Relaxed structures from a DFT study of Cr on Ga's site at the As core of the 30° Shockley partial in GaAs (F-43m)

They can include metastable forms and reference structures, such as a clean host or a free molecule. Learned potentials proposed many of the starting structures, and made any amorphous part.

The defect in the dipole's cell (As288CrGa287, charge -1, net moment 2.1 μB), relaxed in r2SCAN:
576
Lattice="21.4436 -19.6645 0.9696 20.3312 19.6645 -0.8532 0 0 16.0337" pbc="T T T"
As 12.494 9.401 -0.357
Ga 28.726 10.238 -0.284
As 17.199 6.133 -0.185
As 24.154 6.126 -0.151
Ga 19.517 6.943 -0.151
Ga 26.459 6.945 -0.203
As 19.492 9.398 -0.16
As 26.43 9.395 -0.206
Ga 14.826 10.211 -0.231
Ga 21.809 10.214 -0.153
As 14.851 12.673 -0.201
Ga 24.22 3.673 -0.099
As 21.814 12.669 -0.112
Ga 17.182 13.485 -0.127
Ga 24.128 13.494 -0.137
As 24.159 15.946 -0.05
As 17.241 15.941 -0.037
Ga 19.57 16.774 -0.009
Ga 12.996 -2.924 0.235
Ga 26.859 -2.861 0.236
As 29.295 -6.944 0.408
Ga 10.738 -6.309 0.433
As 10.767 -3.907 0.412
As 31.64 -3.587 0.398
Ga 31.622 -6.071 0.5
As 8.396 -6.995 0.603
Ga 6.13 -2.86 0.76
Ga 33.996 -2.808 0.867
As 6.309 -0.427 1.149
As 41.187 -0.426 1.119
Ga 4.028 0.399 1.069
Ga 38.909 0.416 1.175
As 34.16 -0.365 1.29
As 4.245 2.859 1.252
Ga 6.633 3.575 1.393
As 6.662 6.069 1.432
Ga 34.487 3.752 1.511
As 34.526 6.193 1.538
Ga 8.989 6.907 1.575
Ga 11.326 10.245 1.622
As 9.664 -0.615 1.676
As 11.436 2.786 1.699
As 32.188 2.998 1.679
As 13.692 6.124 1.721
Ga 29.909 7.003 1.673
As 29.895 9.439 1.693
Ga 13.742 3.663 1.794
As 27.622 6.138 1.793
Ga 16.016 6.942 1.805
As 16 9.399 1.786
As 22.967 9.396 1.847
Ga 18.324 10.211 1.841
Ga 25.277 10.217 1.808
As 25.277 12.667 1.846
As 18.442 2.859 1.901
As 25.382 2.856 1.911
Ga 20.75 3.674 1.915
Ga 27.678 3.682 1.852
As 20.686 6.127 1.861
Ga 22.996 6.943 1.854
As 18.335 12.668 1.88
Ga 20.655 13.487 1.9
As 23.219 -0.422 2.044
As 30.039 -0.408 1.956
Ga 11.846 0.357 1.993
Ga 18.605 0.408 2.038
Ga 25.517 0.402 2.008
As 20.694 15.941 1.988
Ga 23.007 16.779 1.969
As 16.325 -0.419 2.052
As 18.725 -16.786 2.22
Ga 21.042 -15.959 2.194
As 14.141 -3.716 2.248
As 21.045 -3.687 2.179
Ga 16.424 -2.872 2.178
Ga 23.357 -2.875 2.187
As 21.109 -13.503 2.264
Ga 16.5 -12.667 2.315
Ga 23.434 -12.69 2.284
As 16.504 -10.219 2.329
As 23.454 -10.232 2.3
Ga 18.814 -9.406 2.29
As 18.792 -6.953 2.262
As 25.771 -6.968 2.313
Ga 14.171 -6.165 2.316
Ga 21.104 -6.141 2.253
As 28.05 -3.683 2.285
Ga 30.37 -2.822 2.324
Ga 11.89 -9.461 2.441
Ga 25.784 -9.429 2.354
As 11.887 -7.033 2.439
Ga 28.095 -6.141 2.383
Ga 9.601 -3.002 2.355
Ga 32.165 0.657 2.383
As 30.451 -10.274 2.493
As 32.79 -6.94 2.539
Ga 7.251 -6.168 2.634
As 7.272 -3.728 2.709
Ga 35.131 -6.154 2.762
As 35.185 -3.694 2.851
Ga 37.539 -2.891 2.947
As 2.776 -0.425 2.994
Ga 0.51 0.423 3.046
As 37.779 -0.437 3.166
Cr 7.823 0.085 3.231
Ga 35.498 0.368 3.261
As 7.828 2.638 3.391
As 35.613 2.857 3.468
Ga 10.161 3.542 3.643
As 10.165 6.043 3.598
Ga 33.38 7.001 3.564
Ga 31.083 3.854 3.694
As 31.051 6.268 3.683
Ga 12.488 6.917 3.699
As 12.492 9.397 3.651
Ga 28.74 10.237 3.72
As 14.943 2.855 3.836
As 28.841 2.865 3.845
As 17.196 6.129 3.824
Ga 26.466 6.956 3.803
As 19.491 9.395 3.847
As 26.436 9.406 3.801
Ga 14.823 10.214 3.779
As 14.843 12.68 3.81
As 21.918 2.854 3.932
Ga 17.257 3.675 3.885
Ga 24.219 3.673 3.909
As 24.161 6.128 3.856
Ga 19.514 6.941 3.858
Ga 21.807 10.214 3.854
As 21.812 12.668 3.891
Ga 17.175 13.486 3.888
Ga 24.125 13.494 3.862
As 24.152 15.946 3.939
Ga 15.133 0.407 4.024
Ga 22.056 0.401 4.039
Ga 28.911 0.383 3.981
As 17.227 15.944 3.986
Ga 19.556 16.777 4.009
As 12.861 -0.442 4.075
As 19.761 -0.416 4.056
As 26.627 -0.423 4.056
As 22.182 -16.783 4.194
Ga 17.575 -15.962 4.241
Ga 24.525 -15.965 4.217
As 17.577 -3.687 4.196
As 24.532 -3.697 4.218
Ga 12.967 -2.893 4.234
Ga 19.877 -2.868 4.173
As 17.641 -13.504 4.305
As 24.592 -13.507 4.289
Ga 19.954 -12.685 4.275
As 19.969 -10.228 4.294
Ga 15.35 -9.405 4.344
Ga 22.287 -9.416 4.298
As 15.329 -6.959 4.322
As 22.269 -6.96 4.27
Ga 24.591 -6.152 4.3
Ga 17.631 -6.138 4.266
Ga 26.849 -2.869 4.254
Ga 26.938 -12.723 4.372
As 26.959 -10.251 4.371
As 13.048 -10.229 4.436
As 29.299 -6.944 4.413
Ga 10.712 -6.189 4.426
As 10.696 -3.753 4.39
As 31.656 -3.587 4.403
Ga 29.29 -9.422 4.47
Ga 31.627 -6.073 4.505
As 8.403 -6.987 4.606
Ga 6.112 -2.826 4.745
Ga 34.034 -2.847 4.862
Ga 32.249 0.653 4.867
As 6.149 -0.367 4.986
Ga 3.9 0.432 5.011
As 41.143 -0.423 5.159
Ga 38.856 0.413 5.224
As 4.236 2.874 5.248
As 34.369 -0.432 5.289
Ga 6.642 3.597 5.333
As 6.658 6.083 5.407
Ga 34.508 3.757 5.49
As 34.536 6.197 5.547
As 9.299 -0.488 5.602
As 32.225 2.979 5.644
Ga 8.994 6.901 5.569
Ga 11.326 10.245 5.629
As 11.415 2.801 5.705
As 13.686 6.121 5.731
Ga 29.905 7.019 5.714
As 29.893 9.455 5.716
Ga 13.729 3.659 5.806
Ga 27.671 3.69 5.831
As 27.619 6.147 5.802
Ga 16.011 6.939 5.812
As 15.999 9.398 5.793
Ga 18.324 10.209 5.848
Ga 25.275 10.218 5.815
As 25.268 12.669 5.849
As 18.436 2.858 5.911
As 25.376 2.858 5.92
Ga 20.746 3.671 5.925
As 20.684 6.126 5.869
Ga 22.995 6.942 5.86
As 22.966 9.396 5.853
As 18.34 12.665 5.886
Ga 20.659 13.487 5.905
As 16.286 -0.414 6.049
As 30.238 -0.352 5.951
Ga 11.554 0.351 5.997
Ga 18.578 0.407 6.039
Ga 25.482 0.403 6.046
As 20.707 15.942 5.992
Ga 23.023 16.782 5.97
As 23.193 -0.424 6.07
As 18.712 -16.788 6.233
Ga 21.032 -15.959 6.206
As 21.04 -3.688 6.195
Ga 16.4 -2.866 6.185
Ga 23.351 -2.876 6.201
As 21.106 -13.502 6.274
Ga 16.506 -12.662 6.322
Ga 23.432 -12.687 6.291
As 16.506 -10.213 6.342
As 23.456 -10.228 6.307
Ga 18.815 -9.403 6.301
As 18.789 -6.951 6.277
As 25.781 -6.96 6.319
Ga 14.157 -6.141 6.323
Ga 21.101 -6.141 6.266
As 14.11 -3.693 6.254
As 28.075 -3.664 6.289
Ga 9.491 -2.836 6.346
Ga 30.399 -2.786 6.322
Ga 11.877 -9.416 6.443
Ga 25.787 -9.424 6.358
As 11.861 -6.976 6.427
Ga 28.107 -6.129 6.389
As 30.452 -10.279 6.497
As 32.787 -6.94 6.55
Ga 7.237 -6.157 6.623
As 7.231 -3.716 6.697
Ga 35.126 -6.152 6.782
As 35.17 -3.691 6.887
Ga 37.52 -2.88 6.97
As 2.795 -0.421 7.003
Ga 7.484 0.345 7.032
Ga 0.53 0.422 7.057
As 37.696 -0.419 7.223
Ga 35.403 0.444 7.348
As 7.794 2.797 7.38
As 35.597 2.902 7.487
Ga 10.166 3.573 7.648
As 10.166 6.064 7.612
Ga 33.373 7.004 7.568
Ga 31.085 3.737 7.681
As 31.071 6.189 7.68
Ga 12.488 6.927 7.709
As 12.495 9.404 7.66
Ga 28.727 10.265 7.724
As 14.929 2.854 7.843
As 28.814 2.889 7.842
As 17.191 6.128 7.832
Ga 26.46 6.954 7.812
As 26.432 9.407 7.808
Ga 14.827 10.213 7.787
As 14.853 12.675 7.817
Ga 28.999 0.443 7.915
As 21.915 2.853 7.942
Ga 17.245 3.672 7.894
Ga 24.218 3.676 7.919
As 24.155 6.13 7.866
Ga 19.511 6.939 7.866
As 19.489 9.395 7.856
Ga 21.806 10.213 7.862
As 21.812 12.668 7.901
Ga 17.184 13.486 7.892
Ga 24.124 13.495 7.87
As 12.77 -0.42 8.05
As 26.7 -0.411 8.031
Ga 15.062 0.4 8.009
As 17.245 15.942 7.984
As 24.156 15.947 7.951
Ga 19.575 16.775 8.016
As 19.724 -0.416 8.068
Ga 22.024 0.399 8.056
As 22.186 -16.783 8.199
Ga 24.525 -15.957 8.218
As 17.555 -3.682 8.205
As 24.544 -3.691 8.222
Ga 12.914 -2.865 8.235
Ga 19.86 -2.869 8.182
Ga 17.577 -15.958 8.257
As 17.642 -13.501 8.315
As 24.593 -13.502 8.297
Ga 19.956 -12.684 8.286
As 19.974 -10.227 8.302
Ga 22.292 -9.414 8.306
As 22.276 -6.958 8.276
As 15.31 -6.95 8.33
Ga 17.617 -6.135 8.276
Ga 24.598 -6.148 8.305
Ga 26.862 -2.861 8.253
Ga 26.939 -12.722 8.365
As 26.96 -10.25 8.373
As 13.031 -10.212 8.438
Ga 15.339 -9.4 8.352
As 29.297 -6.945 8.421
Ga 10.689 -6.131 8.418
As 10.633 -3.694 8.371
As 31.642 -3.588 8.415
Ga 29.29 -9.423 8.474
Ga 31.623 -6.072 8.516
As 8.389 -6.963 8.605
Ga 6.128 -2.863 8.755
Ga 33.997 -2.809 8.886
As 6.236 -0.416 9.005
Ga 3.972 0.419 9.01
As 41.186 -0.427 9.169
Ga 38.909 0.413 9.21
As 34.164 -0.367 9.313
As 4.232 2.874 9.251
Ga 6.606 3.655 9.348
As 6.65 6.123 9.421
Ga 34.489 3.751 9.528
As 34.529 6.193 9.552
Ga 8.994 6.917 9.581
Ga 11.33 10.25 9.638
As 11.413 2.795 9.716
As 32.19 2.998 9.696
As 13.686 6.125 9.74
Ga 29.909 7.017 9.687
As 29.888 9.458 9.704
As 9.402 -0.538 9.791
Ga 13.719 3.662 9.813
As 27.624 6.146 9.808
Ga 16.011 6.94 9.822
As 16.001 9.4 9.804
Ga 25.272 10.215 9.823
As 18.425 2.855 9.918
As 25.384 2.859 9.926
Ga 20.739 3.667 9.933
Ga 27.68 3.688 9.868
As 20.678 6.122 9.878
Ga 22.99 6.94 9.87
As 22.962 9.393 9.862
Ga 18.325 10.213 9.858
As 18.342 12.671 9.898
As 25.266 12.664 9.858
Ga 20.663 13.491 9.917
As 30.043 -0.408 9.972
Ga 18.53 0.403 10.047
Ga 25.521 0.404 10.022
As 20.717 15.947 10.007
Ga 23.038 16.783 9.987
As 16.219 -0.411 10.058
As 23.223 -0.423 10.055
Ga 11.594 0.348 10.077
As 18.726 -16.788 10.24
Ga 21.042 -15.959 10.214
As 21.045 -3.689 10.193
Ga 16.372 -2.861 10.193
Ga 23.357 -2.877 10.203
As 21.112 -13.503 10.283
Ga 16.503 -12.667 10.331
Ga 23.435 -12.688 10.302
As 16.506 -10.217 10.343
As 23.456 -10.231 10.317
Ga 18.816 -9.406 10.306
As 18.792 -6.954 10.276
As 25.774 -6.968 10.327
Ga 14.138 -6.128 10.331
Ga 21.105 -6.142 10.269
As 14.073 -3.678 10.256
As 28.053 -3.684 10.301
Ga 30.372 -2.822 10.34
Ga 11.862 -9.384 10.447
Ga 25.785 -9.429 10.364
As 11.829 -6.931 10.436
Ga 28.097 -6.142 10.398
Ga 9.516 -2.845 10.426
Ga 32.168 0.657 10.401
As 30.454 -10.266 10.508
As 32.793 -6.936 10.557
Ga 7.236 -6.172 10.639
As 7.252 -3.74 10.712
Ga 35.134 -6.151 10.78
As 35.189 -3.692 10.87
Ga 37.545 -2.891 10.968
As 2.852 -0.418 11.023
Ga 7.564 0.383 11.028
Ga 0.565 0.417 11.08
As 37.783 -0.438 11.198
Ga 35.502 0.367 11.286
As 7.782 2.832 11.373
As 35.616 2.856 11.484
Ga 10.157 3.585 11.639
As 10.167 6.073 11.623
Ga 33.375 7.011 11.565
Ga 31.083 3.857 11.708
As 31.049 6.273 11.695
Ga 12.491 6.929 11.719
As 12.496 9.406 11.67
Ga 28.736 10.24 11.736
As 17.189 6.124 11.841
Ga 26.464 6.957 11.818
As 26.432 9.407 11.817
Ga 14.827 10.219 11.796
As 14.849 12.684 11.828
As 14.925 2.849 11.853
As 21.916 2.852 11.945
As 28.842 2.866 11.859
Ga 17.244 3.668 11.905
Ga 24.218 3.672 11.924
As 24.159 6.127 11.872
Ga 19.509 6.937 11.875
As 19.49 9.394 11.864
Ga 21.807 10.213 11.872
As 21.817 12.669 11.91
Ga 17.182 13.49 11.906
Ga 24.131 13.492 11.882
As 19.752 -0.418 12.041
Ga 22.05 0.399 12.04
Ga 28.913 0.383 11.995
As 17.24 15.947 12.004
As 24.175 15.947 11.967
Ga 19.573 16.778 12.028
As 12.742 -0.435 12.145
As 26.63 -0.424 12.069
Ga 15.05 0.398 12.066
As 22.191 -16.785 12.211
Ga 24.529 -15.964 12.229
As 17.564 -3.686 12.193
As 24.536 -3.7 12.232
Ga 19.868 -2.87 12.179
Ga 17.58 -15.964 12.26
As 17.645 -13.505 12.321
As 24.595 -13.506 12.308
Ga 19.958 -12.687 12.294
As 19.973 -10.23 12.31
Ga 15.346 -9.401 12.35
Ga 22.291 -9.418 12.316
As 15.319 -6.955 12.318
As 22.272 -6.962 12.285
Ga 24.594 -6.157 12.317
Ga 17.624 -6.137 12.273
Ga 12.926 -2.878 12.277
Ga 26.851 -2.87 12.269
Ga 26.933 -12.702 12.382
As 13.04 -10.214 12.42
As 26.959 -10.237 12.387
As 29.3 -6.94 12.431
As 31.656 -3.585 12.42
Ga 29.292 -9.417 12.487
Ga 10.675 -6.128 12.47
Ga 31.629 -6.07 12.522
As 10.628 -3.671 12.458
As 8.386 -6.983 12.622
Ga 6.162 -2.895 12.765
Ga 34.034 -2.846 12.878
Ga 32.245 0.656 12.884
As 6.348 -0.439 12.998
Ga 4.059 0.412 13.03
As 41.181 -0.423 13.187
Ga 38.885 0.413 13.246
As 34.363 -0.431 13.306
As 4.25 2.872 13.261
Ga 6.607 3.672 13.36
As 6.652 6.133 13.431
Ga 34.507 3.759 13.5
As 34.534 6.2 13.548
Ga 8.995 6.92 13.594
Ga 11.329 10.252 13.647
As 11.386 2.784 13.731
As 32.224 2.981 13.658
Ga 29.903 7.015 13.728
As 29.89 9.45 13.73
Ga 13.719 3.643 13.824
Ga 27.67 3.688 13.846
As 13.679 6.111 13.751
As 27.617 6.144 13.817
Ga 16.007 6.933 13.83
As 15.998 9.394 13.81
Ga 25.272 10.208 13.835
As 18.441 2.857 13.924
As 25.376 2.856 13.934
Ga 20.749 3.671 13.94
As 20.684 6.125 13.885
Ga 22.995 6.939 13.876
As 22.963 9.392 13.871
Ga 18.325 10.208 13.866
As 18.345 12.666 13.903
As 25.262 12.656 13.875
Ga 20.666 13.489 13.924
As 16.325 -0.424 14.029
As 30.236 -0.351 13.968
Ga 18.606 0.405 14.032
As 20.723 15.946 14.011
Ga 23.045 16.784 13.995
As 23.193 -0.426 14.074
Ga 25.481 0.401 14.056
Ga 21.045 -15.963 14.227
As 21.04 -3.689 14.2
Ga 16.413 -2.875 14.194
Ga 23.351 -2.878 14.211
Ga 11.637 0.367 14.209
As 18.723 -16.787 14.252
As 21.112 -13.505 14.294
Ga 16.506 -12.663 14.333
Ga 23.438 -12.691 14.314
As 16.505 -10.215 14.348
As 23.459 -10.232 14.328
Ga 18.815 -9.405 14.313
As 18.789 -6.953 14.283
As 25.782 -6.964 14.34
Ga 14.165 -6.163 14.332
Ga 21.101 -6.142 14.277
As 14.126 -3.716 14.252
As 28.075 -3.664 14.307
Ga 30.399 -2.785 14.339
Ga 11.88 -9.442 14.44
Ga 25.79 -9.429 14.384
As 11.87 -7.008 14.416
Ga 28.107 -6.129 14.407
As 30.454 -10.265 14.519
As 32.789 -6.935 14.568
Ga 9.537 -3.015 14.578
Ga 7.235 -6.196 14.657
Ga 35.128 -6.15 14.798
As 7.23 -3.762 14.754
As 35.171 -3.689 14.902
Ga 37.521 -2.878 14.982
As 2.904 -0.421 15.031
Ga 0.609 0.414 15.071
Ga 7.344 0.39 15.124
As 9.549 -0.63 15.204
As 37.694 -0.417 15.23
Ga 35.401 0.45 15.36
As 7.768 2.822 15.38
As 35.595 2.908 15.501
As 10.16 6.063 15.635
Ga 33.376 6.987 15.576
Ga 10.162 3.573 15.674
Ga 31.082 3.733 15.696
As 31.07 6.184 15.695
Ga 12.487 6.923 15.728
Ga 28.994 0.441 15.932
As 14.953 2.851 15.859
As 28.811 2.886 15.859
Ga 17.262 3.68 15.909
As 26.694 -0.411 16.047
Ga 15.242 0.411 16.035
As 21.918 2.852 15.957
As 13.01 -0.466 16.078
As 19.747 -0.418 16.07
Ga 22.039 0.398 16.065
As 22.203 -16.787 16.22
Ga 24.542 -15.974 16.246
As 17.574 -3.691 16.21
As 24.54 -3.69 16.238
Ga 19.874 -2.87 16.192
Ga 17.577 -15.956 16.271
As 17.639 -13.498 16.329
As 24.599 -13.515 16.319
Ga 19.954 -12.683 16.301
As 19.971 -10.226 16.317
Ga 22.29 -9.414 16.323
As 15.324 -6.968 16.336
As 22.273 -6.957 16.292
Ga 17.627 -6.143 16.286
Ga 24.596 -6.148 16.323
Ga 26.944 -12.734 16.413
As 26.962 -10.258 16.406
As 13.038 -10.235 16.44
Ga 15.344 -9.416 16.363
Ga 29.288 -9.421 16.498
